Relaxed crystal structures

ZnP4 (P41212), relaxed in r2SCAN+rVV10:
{"group": "P4_12_12", "cell": {"a": 5, "c": 14.473}, "sites": [["Zn", "4a", 0.1958, 0.1958, 0], ["P", "8b", 0.0133, 0.8969, 0.1251], ["P", "8b", 0.0723, 0.6812, 0.7986]]}

ZnP2 (P21/c), relaxed in r2SCAN+rVV10:
{"group": "P2_1/c", "cell": {"a": 8.787, "b": 7.234, "c": 7.505, "beta": 102.33}, "sites": [["Zn", "4e", 0.0821, 0.2473, 0.3945], ["Zn", "4e", 0.3925, 0.5964, 0.2245], ["P", "4e", 0.0764, 0.7436, 0.8949], ["P", "4e", 0.2352, 0.5187, 0.4395], ["P", "4e", 0.2424, 0.5149, 0.9288], ["P", "4e", 0.376, 0.5728, 0.7165]]}

Zn7P10 (Fdd2), relaxed in r2SCAN+rVV10:
{"group": "Fdd2", "cell": {"a": 21.452, "b": 25.983, "c": 4.334}, "sites": [["Zn", "8a", 0, 0, 0], ["Zn", "16b", 0.0003, 0.2019, 0.4694], ["Zn", "16b", 0.1115, 0.2893, 0.6694], ["Zn", "16b", 0.1203, 0.4223, 0.2708], ["P", "16b", 0.0362, 0.1377, 0.8211], ["P", "16b", 0.0417, 0.061, 0.6373], ["P", "16b", 0.0441, 0.4403, 0.8618], ["P", "16b", 0.0498, 0.3693, 0.5973], ["P", "16b", 0.08, 0.2483, 0.2138]]}

ZnP (Pbca), relaxed in r2SCAN+rVV10:
{"group": "Pbca", "cell": {"a": 5.383, "b": 6.948, "c": 7.26}, "sites": [["Zn", "8c", 0.0314, 0.1188, 0.1359], ["P", "8c", 0.1314, 0.5678, 0.905]]}

Zn3P2 (P42/nmc), relaxed in r2SCAN+rVV10:
{"group": "P4_2/nmc", "origin": 2, "cell": {"a": 7.998, "c": 11.289}, "sites": [["Zn", "8g", 0.25, 0.0319, 0.1347], ["Zn", "8g", 0.25, 0.5029, 0.3962], ["Zn", "8g", 0.25, 0.5322, 0.8575], ["P", "4c", 0.75, 0.25, 0.0029], ["P", "4d", 0.25, 0.25, 0.4957], ["P", "8f", 0.0035, 0.9965, 0.25]]}
